Relaxed structures from a DFT study of Cr on W's site in free-standing monolayer 2H-WS2

They can include metastable forms and reference structures, such as a clean host or a free molecule. Learned potentials proposed many of the starting structures, and made any amorphous part.

A slab (CrS72W35, charge -1, net moment 1 μB), relaxed in HSE06:
108
Lattice="18.9535 0 0 -9.4768 16.4142 0 0 0 19" pbc="T T F"
S 3.197 1.845 7.933
S 6.335 1.827 7.943
S 9.485 1.824 7.943
S 12.641 1.819 7.942
S 15.81 1.811 7.948
S -1.566 4.544 7.941
S 1.585 4.553 7.934
S 4.749 4.573 7.943
S 7.906 4.565 7.943
S 11.064 4.561 7.943
S 14.224 4.553 7.944
S -3.156 7.289 7.944
S 0 7.288 7.944
S 3.158 7.293 7.941
S 6.322 7.302 7.942
S 9.482 7.301 7.943
S 12.64 7.297 7.943
S -4.742 10.036 7.944
S -1.584 10.028 7.942
S 1.572 10.025 7.942
S 4.73 10.026 7.941
S 7.896 10.038 7.942
S 11.055 10.042 7.944
S -6.324 12.786 7.941
S -3.165 12.77 7.944
S -0.008 12.763 7.942
S 3.143 12.757 7.94
S 6.295 12.754 7.938
S 9.473 12.786 7.948
S -4.741 15.51 7.934
S -1.582 15.502 7.941
S 1.571 15.497 7.941
S 4.716 15.488 7.939
S 0.023 1.737 8.003
S 7.869 15.486 7.957
S -7.96 15.565 8.003
W 3.195 0.052 9.5
W -1.56 2.727 9.5
W 1.642 2.741 9.5
W 4.761 2.749 9.5
W 7.91 2.74 9.5
W 11.064 2.735 9.5
W 14.223 2.726 9.5
W -3.148 5.462 9.5
W 0.007 5.461 9.5
W 3.157 5.473 9.5
W 6.328 5.48 9.5
W 9.485 5.476 9.5
W 12.644 5.472 9.5
W -4.737 8.208 9.5
W -1.579 8.204 9.5
W 1.579 8.203 9.5
W 4.736 8.206 9.5
W 7.901 8.214 9.5
W 11.061 8.214 9.5
W -3.161 10.944 9.5
W -0.007 10.939 9.5
W 3.149 10.937 9.5
W 6.307 10.936 9.5
W -6.321 10.957 9.5
W 9.473 10.954 9.5
W -7.895 13.699 9.5
W -4.744 13.689 9.5
W -1.583 13.68 9.5
W 1.569 13.673 9.5
W 4.718 13.666 9.5
W 7.863 13.669 9.5
Cr 9.359 16.346 9.5
W -3.158 16.412 9.5
W -0.002 16.412 9.5
W 3.148 16.408 9.5
W 6.292 16.389 9.5
S 0.023 1.737 10.997
S 7.869 15.486 11.043
S -7.96 15.565 10.997
S 3.196 1.845 11.067
S 6.335 1.827 11.057
S 9.485 1.824 11.057
S 12.641 1.819 11.058
S 15.81 1.811 11.052
S -1.566 4.544 11.059
S 1.585 4.553 11.066
S 4.749 4.573 11.057
S 7.906 4.565 11.057
S 11.064 4.561 11.057
S 14.224 4.553 11.056
S -3.156 7.289 11.056
S 0 7.288 11.056
S 3.158 7.293 11.059
S 6.322 7.302 11.057
S 9.482 7.301 11.057
S 12.64 7.297 11.057
S -4.742 10.036 11.056
S -1.584 10.028 11.058
S 1.572 10.025 11.058
S 4.73 10.026 11.059
S 7.896 10.037 11.058
S 11.055 10.042 11.056
S -6.324 12.786 11.059
S -3.165 12.77 11.056
S -0.008 12.763 11.058
S 3.143 12.757 11.06
S 6.294 12.754 11.062
S 9.473 12.786 11.053
S -4.741 15.51 11.066
S -1.582 15.502 11.059
S 1.571 15.497 11.059
S 4.716 15.488 11.062

A slab (CrS72W35, charge -2, net moment 2 μB), relaxed in r2SCAN+rVV10:
108
Lattice="19.0199 0 0 -9.5099 16.4717 0 0 0 19" pbc="T T F"
S 3.181 1.838 7.937
S 6.344 1.826 7.94
S 9.514 1.826 7.939
S 12.687 1.824 7.941
S 15.865 1.821 7.943
S -1.578 4.583 7.934
S 1.585 4.586 7.931
S 4.756 4.58 7.94
S 7.927 4.573 7.94
S 11.1 4.572 7.94
S 14.274 4.572 7.941
S -3.167 7.324 7.938
S 0 7.328 7.938
S 3.168 7.324 7.937
S 6.339 7.321 7.939
S 9.513 7.319 7.94
S 12.685 7.319 7.939
S -4.755 10.07 7.938
S -1.586 10.069 7.937
S 1.582 10.068 7.937
S 4.751 10.065 7.937
S 7.921 10.062 7.939
S 11.1 10.063 7.94
S -6.342 12.82 7.928
S -3.174 12.813 7.941
S -0.003 12.81 7.936
S 3.164 12.807 7.938
S 6.331 12.806 7.93
S 9.509 12.796 7.936
S 4.752 15.546 7.933
S -4.763 15.554 7.928
S -1.589 15.554 7.938
S 1.583 15.552 7.938
S 0.009 1.823 7.966
S -8.013 15.607 8.017
S 7.939 15.554 7.969
W 3.199 0.022 9.5
Cr 18.921 0.062 9.5
W 4.759 2.747 9.5
W 7.93 2.742 9.5
W 11.1 2.74 9.5
W 14.276 2.739 9.5
W -1.579 2.765 9.5
W 1.625 2.772 9.5
W -3.162 5.496 9.5
W 0.003 5.499 9.5
W 3.164 5.498 9.5
W 6.342 5.492 9.5
W 9.513 5.488 9.5
W 12.686 5.488 9.5
W -4.752 8.239 9.5
W -1.584 8.242 9.5
W 1.585 8.241 9.5
W 4.753 8.237 9.5
W 7.924 8.233 9.5
W 11.1 8.233 9.5
W -6.334 10.993 9.5
W -3.169 10.982 9.5
W -0.003 10.983 9.5
W 3.166 10.979 9.5
W 6.331 10.983 9.5
W 9.51 10.975 9.5
W -4.762 13.73 9.5
W -1.585 13.725 9.5
W 1.58 13.722 9.5
W 4.749 13.719 9.5
W 7.922 13.676 9.5
W 11.088 13.689 9.5
W -3.177 16.46 9.5
W -0.001 16.467 9.5
W 3.17 16.461 9.5
W 6.325 16.456 9.5
S 0.009 1.823 11.034
S -8.013 15.607 10.983
S 7.939 15.554 11.031
S 3.181 1.838 11.064
S 6.344 1.826 11.06
S 9.514 1.826 11.061
S 12.687 1.824 11.059
S 15.864 1.821 11.057
S -1.578 4.583 11.066
S 1.585 4.586 11.07
S 4.756 4.58 11.061
S 7.927 4.573 11.06
S 11.1 4.572 11.06
S 14.274 4.572 11.059
S -3.167 7.325 11.062
S 0 7.328 11.062
S 3.168 7.324 11.063
S 6.339 7.321 11.061
S 9.513 7.319 11.06
S 12.685 7.319 11.061
S -4.755 10.07 11.062
S -1.586 10.069 11.063
S 1.582 10.068 11.063
S 4.751 10.066 11.063
S 7.921 10.062 11.061
S 11.1 10.063 11.06
S -6.343 12.82 11.072
S -3.173 12.813 11.059
S -0.003 12.81 11.063
S 3.164 12.807 11.062
S 6.331 12.806 11.07
S 9.509 12.796 11.064
S 4.752 15.546 11.066
S -4.763 15.554 11.072
S -1.589 15.554 11.062
S 1.583 15.552 11.062

A slab (CrS72W35), relaxed in HSE06:
108
Lattice="18.9535 0 0 -9.4768 16.4142 0 0 0 19" pbc="T T F"
S 3.148 1.817 7.936
S 6.314 1.821 7.941
S 9.477 1.822 7.946
S 12.638 1.821 7.948
S 15.801 1.817 7.943
S -1.577 4.548 7.942
S 1.571 4.549 7.938
S 4.735 4.556 7.939
S 7.896 4.558 7.943
S 11.056 4.557 7.946
S 14.216 4.555 7.946
S -3.16 7.291 7.945
S -0.002 7.293 7.942
S 3.157 7.292 7.941
S 6.317 7.295 7.942
S 9.476 7.295 7.945
S 12.634 7.294 7.946
S -4.743 10.032 7.945
S -1.582 10.03 7.945
S 1.579 10.031 7.945
S 4.74 10.034 7.945
S 7.897 10.035 7.945
S 11.053 10.034 7.945
S -6.325 12.775 7.942
S -3.162 12.766 7.944
S -0.001 12.767 7.947
S 3.16 12.768 7.947
S 6.321 12.776 7.946
S 9.474 12.776 7.942
S -4.751 15.5 7.941
S -1.583 15.502 7.945
S 1.582 15.502 7.948
S 4.748 15.501 7.947
S -0.003 1.748 7.99
S -7.964 15.537 7.99
S 7.958 15.538 7.993
W 6.309 -0.001 9.5
W 9.475 -0.001 9.504
W 12.641 -0.001 9.506
Cr 18.952 -0.001 9.499
W -1.571 2.722 9.5
W 1.568 2.722 9.496
W 4.731 2.731 9.496
W 7.894 2.733 9.501
W 11.057 2.733 9.505
W 14.22 2.731 9.504
W -0.002 5.466 9.498
W 3.154 5.464 9.497
W 6.314 5.469 9.499
W 9.475 5.47 9.502
W 12.636 5.469 9.504
W 15.797 5.464 9.502
W -1.581 8.204 9.501
W 1.578 8.204 9.5
W 4.737 8.206 9.5
W 7.896 8.208 9.502
W 11.055 8.208 9.503
W 14.213 8.206 9.503
W -3.162 10.943 9.502
W -0.002 10.942 9.503
W 3.159 10.943 9.503
W 6.32 10.948 9.503
W 9.475 10.949 9.502
W 12.63 10.948 9.502
W -7.905 13.692 9.5
W -4.744 13.68 9.5
W -1.583 13.678 9.503
W 1.58 13.678 9.505
W 4.741 13.68 9.505
W 7.902 13.692 9.503
W -6.335 16.411 9.497
W 6.332 16.411 9.504
S 0 1.749 11.007
S -7.962 15.539 11.007
S 7.961 15.539 11.01
S 3.148 1.818 11.056
S 6.31 1.822 11.056
S 9.474 1.823 11.061
S 12.639 1.822 11.063
S 15.804 1.818 11.062
S -1.574 4.548 11.058
S 1.573 4.548 11.055
S 4.733 4.555 11.055
S 7.893 4.558 11.058
S 11.055 4.558 11.061
S 14.218 4.556 11.061
S -3.159 7.29 11.059
S -0.001 7.29 11.057
S 3.157 7.289 11.056
S 6.315 7.293 11.058
S 9.475 7.295 11.06
S 12.634 7.295 11.061
S -4.743 10.033 11.06
S -1.582 10.029 11.06
S 1.579 10.028 11.06
S 4.74 10.031 11.059
S 7.897 10.034 11.06
S 11.054 10.035 11.06
S -6.325 12.777 11.059
S -3.164 12.767 11.06
S -0.002 12.766 11.061
S 3.16 12.766 11.063
S 6.323 12.775 11.062
S 9.476 12.777 11.061
S -4.753 15.502 11.057
S -1.586 15.503 11.06
S 1.581 15.503 11.063
S 4.75 15.501 11.064

A slab (CrS72W35, charge -1, net moment 1 μB), relaxed in HSE06:
108
Lattice="18.9535 0 0 -9.4768 16.4142 0 0 0 19" pbc="T T F"
S 3.142 1.81 7.947
S 6.312 1.819 7.943
S 9.468 1.823 7.944
S 12.617 1.826 7.944
S 15.755 1.845 7.933
S 1.564 4.543 7.94
S -1.587 4.552 7.934
S 4.729 4.552 7.944
S 7.888 4.56 7.944
S 11.046 4.564 7.944
S 14.203 4.572 7.943
S -3.159 7.292 7.942
S -0.002 7.288 7.944
S 3.155 7.289 7.944
S 6.313 7.297 7.943
S 9.471 7.3 7.944
S 12.63 7.301 7.943
S -4.731 10.025 7.942
S -1.573 10.025 7.943
S 1.583 10.027 7.942
S 4.741 10.035 7.944
S 7.898 10.041 7.945
S 11.056 10.037 7.943
S -6.295 12.753 7.939
S -3.144 12.757 7.941
S 0.007 12.762 7.943
S 3.163 12.77 7.945
S 6.323 12.785 7.941
S 9.479 12.786 7.948
S -4.717 15.487 7.939
S -1.572 15.496 7.942
S 1.581 15.502 7.942
S 4.74 15.51 7.935
S -0.024 1.736 8.002
S -7.87 15.485 7.956
S 7.959 15.564 8.002
W 15.758 0.051 9.5
W 1.559 2.726 9.499
W 4.729 2.725 9.5
W 7.888 2.734 9.501
W 11.042 2.739 9.501
W 14.192 2.748 9.501
W 17.31 2.74 9.499
W -3.158 5.472 9.5
W -0.008 5.46 9.5
W 3.147 5.461 9.5
W 6.309 5.471 9.5
W 9.468 5.475 9.501
W 12.624 5.48 9.501
W -4.737 8.205 9.501
W -1.58 8.202 9.501
W 1.578 8.203 9.5
W 4.735 8.207 9.5
W 7.892 8.213 9.5
W 11.052 8.214 9.501
W -6.309 10.936 9.501
W -3.15 10.936 9.501
W 0.005 10.938 9.501
W 3.16 10.944 9.5
W 6.319 10.956 9.5
W 9.48 10.953 9.5
W -7.864 13.669 9.5
W -4.719 13.666 9.501
W -1.571 13.672 9.501
W 1.582 13.679 9.501
W 4.743 13.689 9.5
W 7.894 13.698 9.5
Cr -9.361 16.345 9.499
W -6.294 16.388 9.5
W -3.149 16.408 9.501
W 0.001 16.412 9.501
W 3.157 16.411 9.501
S -0.024 1.736 10.996
S -7.871 15.485 11.042
S 7.96 15.564 10.997
S 3.142 1.81 11.052
S 6.311 1.819 11.058
S 9.468 1.823 11.059
S 12.618 1.826 11.058
S 15.756 1.845 11.067
S 1.565 4.543 11.059
S -1.586 4.552 11.066
S 4.728 4.552 11.055
S 7.888 4.56 11.057
S 11.046 4.564 11.058
S 14.203 4.572 11.058
S -3.159 7.292 11.059
S -0.001 7.287 11.056
S 3.155 7.288 11.056
S 6.313 7.297 11.057
S 9.47 7.301 11.057
S 12.63 7.301 11.058
S -4.731 10.025 11.059
S -1.573 10.024 11.059
S 1.583 10.027 11.059
S 4.741 10.035 11.056
S 7.897 10.041 11.056
S 11.056 10.037 11.058
S -6.296 12.754 11.062
S -3.145 12.757 11.061
S 0.007 12.762 11.059
S 3.164 12.769 11.056
S 6.323 12.785 11.059
S 9.479 12.786 11.052
S -4.718 15.488 11.062
S -1.572 15.497 11.06
S 1.581 15.501 11.06
S 4.741 15.51 11.066

A slab (CrS72W35, charge -1, net moment 1 μB), relaxed in HSE06:
108
Lattice="18.9535 0 0 -9.4768 16.4142 0 0 0 19" pbc="T T F"
S 3.142 1.811 7.947
S 6.312 1.82 7.942
S 9.468 1.824 7.943
S 12.617 1.827 7.943
S 15.755 1.846 7.933
S 1.565 4.545 7.94
S -1.586 4.553 7.934
S 4.729 4.554 7.944
S 7.888 4.562 7.944
S 11.046 4.565 7.943
S 14.203 4.573 7.944
S -3.159 7.293 7.942
S -0.002 7.289 7.945
S 3.155 7.29 7.944
S 6.313 7.298 7.944
S 9.471 7.302 7.945
S 12.63 7.303 7.944
S -4.731 10.026 7.943
S -1.573 10.026 7.943
S 1.583 10.029 7.943
S 4.741 10.037 7.945
S 7.898 10.042 7.946
S 11.056 10.038 7.944
S -6.296 12.754 7.94
S -3.144 12.758 7.941
S 0.007 12.763 7.943
S 3.164 12.771 7.945
S 6.323 12.786 7.942
S 9.479 12.787 7.949
S -4.717 15.488 7.939
S -1.572 15.497 7.942
S 1.581 15.503 7.942
S 4.74 15.511 7.935
S -0.024 1.738 8.002
S -7.87 15.485 7.957
S 7.959 15.565 8.003
W 9.478 -0.001 9.501
W 15.757 0.052 9.5
W 1.559 2.728 9.499
W 4.729 2.727 9.499
W 7.888 2.735 9.5
W 11.042 2.74 9.501
W 14.192 2.749 9.5
W 17.311 2.741 9.5
W -3.158 5.474 9.5
W -0.008 5.461 9.5
W 3.147 5.463 9.5
W 6.309 5.472 9.5
W 9.468 5.476 9.501
W 12.625 5.481 9.501
W -4.737 8.206 9.501
W -1.58 8.204 9.501
W 1.578 8.205 9.501
W 4.735 8.209 9.501
W 7.892 8.214 9.501
W 11.052 8.215 9.501
W -6.308 10.937 9.502
W -3.15 10.937 9.501
W 0.006 10.939 9.501
W 3.16 10.945 9.501
W 6.319 10.957 9.502
W 9.48 10.955 9.502
W -7.863 13.67 9.501
W -4.719 13.667 9.501
W -1.571 13.673 9.501
W 1.582 13.68 9.501
W 4.743 13.69 9.501
W 7.894 13.7 9.501
Cr -9.36 16.347 9.499
W -6.294 16.389 9.5
W -3.149 16.409 9.5
W 3.157 16.412 9.501
S -0.023 1.738 10.997
S -7.869 15.487 11.043
S 7.959 15.566 10.997
S 3.142 1.811 11.052
S 6.311 1.82 11.058
S 9.467 1.825 11.058
S 12.618 1.827 11.058
S 15.756 1.846 11.067
S 1.565 4.544 11.059
S -1.586 4.553 11.066
S 4.728 4.553 11.055
S 7.888 4.561 11.057
S 11.046 4.565 11.058
S 14.203 4.573 11.058
S -3.159 7.293 11.06
S -0.001 7.288 11.056
S 3.155 7.289 11.057
S 6.313 7.298 11.058
S 9.47 7.302 11.058
S 12.631 7.302 11.059
S -4.731 10.026 11.06
S -1.573 10.026 11.059
S 1.583 10.028 11.059
S 4.741 10.036 11.057
S 7.897 10.042 11.057
S 11.056 10.038 11.059
S -6.296 12.755 11.063
S -3.145 12.758 11.061
S 0.007 12.763 11.059
S 3.164 12.771 11.057
S 6.323 12.787 11.061
S 9.479 12.787 11.054
S -4.717 15.489 11.062
S -1.572 15.498 11.059
S 1.581 15.503 11.06
S 4.74 15.511 11.066

A slab (CrS72W35, charge -2, net moment 2 μB), relaxed in HSE06:
108
Lattice="18.9535 0 0 -9.4768 16.4142 0 0 0 19" pbc="T T F"
S 3.177 1.833 7.94
S 6.325 1.823 7.944
S 9.475 1.824 7.943
S 12.626 1.823 7.943
S 15.773 1.833 7.94
S -1.576 4.549 7.934
S 1.573 4.549 7.934
S 4.738 4.567 7.945
S 7.896 4.564 7.944
S 11.054 4.564 7.943
S 14.213 4.568 7.944
S -3.157 7.293 7.942
S -0.001 7.288 7.945
S 3.154 7.292 7.942
S 6.316 7.302 7.943
S 9.475 7.304 7.944
S 12.635 7.303 7.943
S -4.734 10.031 7.943
S -1.578 10.027 7.941
S 1.575 10.027 7.941
S 4.732 10.031 7.942
S 7.895 10.043 7.945
S 11.056 10.043 7.945
S -6.306 12.769 7.939
S -3.153 12.763 7.943
S -0.002 12.762 7.941
S 3.15 12.763 7.942
S 6.303 12.768 7.938
S -4.725 15.498 7.934
S -1.577 15.498 7.941
S 1.573 15.498 7.941
S 4.721 15.497 7.933
S -0.002 1.714 8.021
S 9.475 12.79 7.95
S -7.894 15.517 7.971
S 7.891 15.517 7.971
W 3.212 0.027 9.501
W 15.738 0.027 9.5
W 1.617 2.742 9.5
W 4.747 2.741 9.5
W 7.9 2.738 9.5
W 11.051 2.738 9.499
W 14.203 2.741 9.5
W 17.332 2.743 9.5
W -3.149 5.471 9.5
W -0.002 5.46 9.5
W 3.146 5.471 9.5
W 6.318 5.479 9.5
W 9.475 5.478 9.5
W 12.633 5.479 9.5
W -4.736 8.208 9.5
W -1.58 8.205 9.5
W 1.577 8.205 9.5
W 4.733 8.208 9.5
W 7.895 8.216 9.5
W 11.056 8.216 9.5
W -6.31 10.947 9.5
W -3.154 10.94 9.5
W -0.001 10.939 9.5
W 3.151 10.94 9.5
W 6.307 10.947 9.5
W 9.475 10.958 9.5
W -7.872 13.677 9.501
W -4.729 13.677 9.501
W -1.576 13.675 9.5
W 1.573 13.675 9.5
W 4.725 13.677 9.5
W 7.869 13.677 9.5
Cr 9.475 16.286 9.5
W -3.152 16.405 9.5
W -0.002 16.411 9.5
W 3.149 16.405 9.5
S -0.002 1.714 10.98
S -7.894 15.517 11.03
S 7.89 15.517 11.029
S 3.178 1.833 11.06
S 6.325 1.823 11.056
S 9.475 1.824 11.057
S 12.626 1.823 11.056
S 15.772 1.833 11.059
S -1.576 4.549 11.066
S 1.573 4.549 11.066
S 4.738 4.567 11.055
S 7.897 4.564 11.056
S 11.054 4.564 11.056
S 14.213 4.567 11.055
S -3.157 7.292 11.057
S -0.001 7.288 11.054
S 3.154 7.292 11.057
S 6.316 7.302 11.057
S 9.475 7.304 11.056
S 12.635 7.302 11.057
S -4.734 10.031 11.058
S -1.578 10.027 11.059
S 1.575 10.027 11.059
S 4.731 10.031 11.057
S 7.895 10.042 11.055
S 11.056 10.042 11.055
S -6.306 12.768 11.062
S -3.153 12.763 11.058
S -0.001 12.762 11.059
S 3.15 12.763 11.057
S 6.303 12.768 11.062
S 9.475 12.789 11.05
S -4.724 15.498 11.067
S -1.576 15.499 11.059
S 1.573 15.498 11.059
S 4.721 15.498 11.066

A slab (CrS72W35, charge +1, net moment 1 μB), relaxed in rev-vdW-DF2:
108
Lattice="19.0394 0 0 -9.5197 16.4886 0 0 0 19" pbc="T T F"
S 3.166 1.831 7.922
S 6.346 1.83 7.923
S 9.518 1.83 7.923
S 12.697 1.834 7.923
S 15.876 1.826 7.923
S -1.581 4.573 7.923
S 1.583 4.569 7.923
S 4.755 4.577 7.924
S 7.932 4.582 7.924
S 11.11 4.578 7.924
S 14.28 4.576 7.924
S -3.17 7.323 7.924
S -0.002 7.324 7.924
S 3.173 7.328 7.925
S 6.349 7.327 7.924
S 9.517 7.328 7.924
S 12.693 7.331 7.923
S -4.765 10.078 7.923
S -1.587 10.079 7.923
S 1.59 10.074 7.924
S 4.761 10.077 7.925
S 7.934 10.082 7.924
S 11.107 10.078 7.924
S -6.353 12.837 7.922
S -3.173 12.825 7.923
S -0.002 12.824 7.923
S 3.177 12.828 7.924
S 6.355 12.833 7.923
S 9.517 12.831 7.922
S -4.774 15.571 7.922
S -1.59 15.576 7.923
S 1.593 15.572 7.924
S 4.77 15.571 7.923
S -0.001 1.761 7.971
S -7.992 15.607 7.971
S 7.996 15.612 7.973
W 3.161 0.003 9.499
W 12.701 0.004 9.5
W -1.579 2.742 9.5
W 1.578 2.736 9.5
W 4.759 2.743 9.5
W 11.105 2.745 9.499
W 14.288 2.743 9.5
W 7.932 2.75 9.5
W 0.003 5.489 9.5
W 3.17 5.494 9.501
W 6.342 5.494 9.5
W 9.523 5.494 9.5
W 12.695 5.499 9.499
W 15.866 5.488 9.5
W -4.757 8.242 9.499
W -1.587 8.246 9.5
W 1.584 8.241 9.5
W 4.763 8.242 9.5
W 7.933 8.25 9.5
W 11.103 8.244 9.5
W -6.35 11.002 9.499
W -3.178 10.992 9.499
W 0.003 10.99 9.499
W 3.175 10.997 9.5
W 6.347 10.997 9.5
W 9.523 10.996 9.5
W -4.761 13.741 9.499
W -1.588 13.745 9.499
W 1.586 13.739 9.499
W 4.768 13.741 9.5
W 7.939 13.756 9.501
W 11.097 13.75 9.5
Cr -9.514 16.486 9.501
W -3.183 16.487 9.499
W 0.003 16.487 9.499
W 6.356 16.486 9.501
S -0.002 1.761 11.029
S -7.99 15.606 11.029
S 7.996 15.611 11.029
S 3.167 1.831 11.078
S 6.346 1.829 11.076
S 9.518 1.83 11.075
S 12.697 1.834 11.076
S 15.876 1.827 11.078
S -1.581 4.574 11.077
S 1.583 4.569 11.078
S 4.755 4.576 11.076
S 7.933 4.582 11.076
S 11.11 4.578 11.076
S 14.28 4.577 11.076
S -3.17 7.324 11.075
S -0.003 7.325 11.076
S 3.173 7.328 11.076
S 6.349 7.327 11.076
S 9.518 7.328 11.076
S 12.693 7.331 11.076
S -4.765 10.078 11.074
S -1.588 10.079 11.075
S 1.59 10.075 11.076
S 4.76 10.077 11.076
S 7.934 10.082 11.076
S 11.108 10.079 11.076
S -6.352 12.837 11.076
S -3.173 12.825 11.075
S -0.002 12.824 11.075
S 3.176 12.828 11.076
S 6.355 12.833 11.078
S 9.518 12.831 11.078
S -4.773 15.571 11.076
S -1.59 15.576 11.075
S 1.593 15.572 11.075
S 4.769 15.571 11.078

A slab (CrS162W80, charge +1, net moment 1 μB), relaxed in r2SCAN+rVV10:
243
Lattice="28.5298 0 0 -14.2649 24.7075 0 0 0 19" pbc="T T F"
S 3.164 1.828 7.937
S 6.338 1.829 7.937
S 9.508 1.83 7.937
S 12.68 1.831 7.937
S 15.851 1.83 7.937
S 19.02 1.83 7.937
S 22.194 1.83 7.938
S 25.37 1.824 7.939
S -1.579 4.574 7.936
S 1.582 4.57 7.937
S 4.752 4.573 7.938
S 7.924 4.576 7.937
S 11.095 4.575 7.937
S 14.264 4.575 7.937
S 17.435 4.576 7.937
S 20.607 4.574 7.937
S 23.776 4.572 7.938
S -3.168 7.318 7.938
S -0.001 7.321 7.938
S 3.17 7.32 7.938
S 6.341 7.319 7.938
S 9.509 7.32 7.937
S 12.68 7.322 7.937
S 15.851 7.32 7.937
S 19.019 7.32 7.937
S 22.19 7.321 7.937
S -4.756 10.065 7.937
S -1.585 10.067 7.937
S 1.587 10.065 7.937
S 4.754 10.065 7.937
S 7.925 10.066 7.937
S 11.096 10.065 7.937
S 14.264 10.066 7.937
S 17.435 10.067 7.937
S 20.606 10.065 7.937
S -6.34 12.812 7.937
S -3.169 12.811 7.937
S -0.001 12.811 7.937
S 3.17 12.812 7.937
S 6.341 12.811 7.937
S 9.51 12.811 7.937
S 12.68 12.812 7.937
S 15.85 12.811 7.937
S 19.019 12.811 7.937
S -7.925 15.557 7.937
S -4.756 15.556 7.937
S -1.585 15.557 7.937
S 1.586 15.556 7.937
S 4.755 15.556 7.937
S 7.926 15.558 7.937
S 11.096 15.557 7.937
S 14.264 15.557 7.937
S 17.434 15.559 7.937
S -9.513 18.304 7.937
S -6.341 18.303 7.937
S -3.17 18.302 7.937
S -0.001 18.302 7.937
S 3.17 18.303 7.937
S 6.341 18.301 7.937
S 9.511 18.303 7.938
S 12.68 18.306 7.938
S 15.849 18.304 7.937
S -7.925 21.047 7.936
S -4.756 21.047 7.937
S -1.585 21.048 7.937
S 1.586 21.047 7.937
S 4.754 21.047 7.937
S 7.926 21.047 7.938
S -11.098 21.055 7.937
S 11.098 21.053 7.937
S 14.264 21.054 7.938
S -9.518 23.791 7.936
S -6.343 23.794 7.937
S -3.17 23.793 7.937
S -0.001 23.792 7.937
S 3.171 23.794 7.937
S 6.344 23.792 7.938
S 9.515 23.788 7.937
S 0 1.771 7.986
S -12.732 23.823 7.984
S 12.733 23.824 7.988
W 3.164 0.001 9.499
W 6.334 -0.001 9.499
W 9.51 -0.001 9.499
W 12.679 0.002 9.499
W 15.849 -0.001 9.499
W 19.023 -0.001 9.499
W 22.195 0.003 9.499
W -1.579 2.749 9.5
W 1.578 2.74 9.5
W 4.753 2.741 9.5
W 7.923 2.747 9.499
W 11.093 2.744 9.499
W 14.266 2.745 9.499
W 17.436 2.747 9.499
W 20.605 2.743 9.499
W 23.784 2.74 9.5
W 0.003 5.488 9.5
W 3.168 5.49 9.5
W 6.337 5.489 9.5
W 9.511 5.489 9.499
W 12.68 5.492 9.499
W 15.849 5.49 9.499
W 19.022 5.489 9.499
W 22.192 5.492 9.499
W 25.36 5.485 9.5
W -4.753 8.233 9.499
W -1.585 8.238 9.499
W 1.584 8.234 9.5
W 4.756 8.233 9.5
W 7.925 8.237 9.499
W 11.093 8.235 9.499
W 14.266 8.235 9.499
W 17.435 8.237 9.499
W 20.604 8.234 9.499
W -6.34 10.982 9.499
W -3.172 10.979 9.499
W 0.002 10.98 9.499
W 3.171 10.982 9.499
W 6.339 10.98 9.499
W 9.512 10.98 9.499
W 12.68 10.983 9.499
W 15.848 10.98 9.499
W 19.021 10.98 9.499
W -7.927 13.726 9.499
W -4.754 13.725 9.499
W -1.585 13.728 9.499
W 1.584 13.725 9.499
W 4.757 13.725 9.499
W 7.926 13.728 9.499
W 11.094 13.726 9.499
W 14.266 13.726 9.499
W 17.434 13.729 9.499
W -9.51 16.472 9.499
W -6.341 16.474 9.499
W -3.172 16.471 9.499
W 0.001 16.471 9.499
W 3.171 16.473 9.499
W 6.339 16.47 9.499
W 9.512 16.472 9.499
W 12.68 16.475 9.5
W 15.848 16.473 9.499
W -11.098 19.223 9.499
W -7.928 19.217 9.499
W -4.754 19.216 9.499
W -1.585 19.219 9.499
W 1.584 19.216 9.499
W 4.757 19.216 9.499
W 7.926 19.219 9.5
W 11.095 19.219 9.5
W 14.267 19.221 9.5
W -12.684 21.968 9.5
W -9.51 21.962 9.499
W -6.341 21.964 9.499
W -3.172 21.962 9.499
W 0.001 21.962 9.499
W 3.171 21.965 9.499
W 6.339 21.961 9.499
W 9.514 21.961 9.5
W 12.681 21.972 9.501
Cr -14.255 24.702 9.501
W 11.096 24.701 9.5
S -0.001 1.771 11.014
S -12.73 23.822 11.015
S 12.733 23.824 11.013
S 3.164 1.827 11.062
S 6.338 1.829 11.062
S 9.508 1.83 11.062
S 12.68 1.831 11.062
S 15.851 1.83 11.062
S 19.02 1.83 11.062
S 22.193 1.83 11.061
S 25.37 1.825 11.061
S -1.58 4.574 11.063
S 1.582 4.57 11.063
S 4.752 4.573 11.062
S 7.924 4.576 11.062
S 11.095 4.575 11.062
S 14.264 4.575 11.062
S 17.435 4.576 11.062
S 20.607 4.574 11.061
S 23.776 4.573 11.061
S -3.168 7.318 11.061
S -0.001 7.321 11.062
S 3.169 7.32 11.062
S 6.341 7.319 11.062
S 9.509 7.32 11.062
S 12.68 7.322 11.062
S 15.851 7.32 11.062
S 19.019 7.32 11.062
S 22.19 7.321 11.062
S -4.756 10.065 11.062
S -1.585 10.067 11.062
S 1.586 10.065 11.062
S 4.754 10.065 11.062
S 7.925 10.066 11.062
S 11.096 10.065 11.062
S 14.264 10.066 11.062
S 17.435 10.067 11.062
S 20.606 10.065 11.062
S -6.34 12.812 11.062
S -3.169 12.811 11.062
S -0.001 12.811 11.062
S 3.17 12.812 11.062
S 6.341 12.811 11.062
S 9.51 12.811 11.062
S 12.68 12.812 11.062
S 15.85 12.811 11.062
S 19.019 12.811 11.062
S -7.925 15.557 11.062
S -4.756 15.556 11.062
S -1.585 15.557 11.062
S 1.586 15.556 11.062
S 4.755 15.556 11.062
S 7.926 15.558 11.062
S 11.096 15.557 11.062
S 14.264 15.557 11.062
S 17.434 15.559 11.062
S -9.513 18.304 11.061
S -6.341 18.303 11.062
S -3.17 18.302 11.062
S -0.001 18.302 11.062
S 3.17 18.303 11.062
S 6.341 18.301 11.062
S 9.511 18.303 11.063
S 12.681 18.306 11.062
S 15.85 18.304 11.061
S -7.925 21.047 11.061
S -4.756 21.047 11.062
S -1.585 21.048 11.062
S 1.586 21.047 11.062
S 4.754 21.047 11.062
S 7.925 21.048 11.062
S -11.097 21.055 11.061
S 11.098 21.052 11.064
S 14.265 21.054 11.063
S -9.518 23.79 11.062
S -6.343 23.794 11.061
S -3.17 23.793 11.062
S -0.001 23.792 11.062
S 3.171 23.794 11.062
S 6.344 23.792 11.061
S 9.514 23.789 11.064
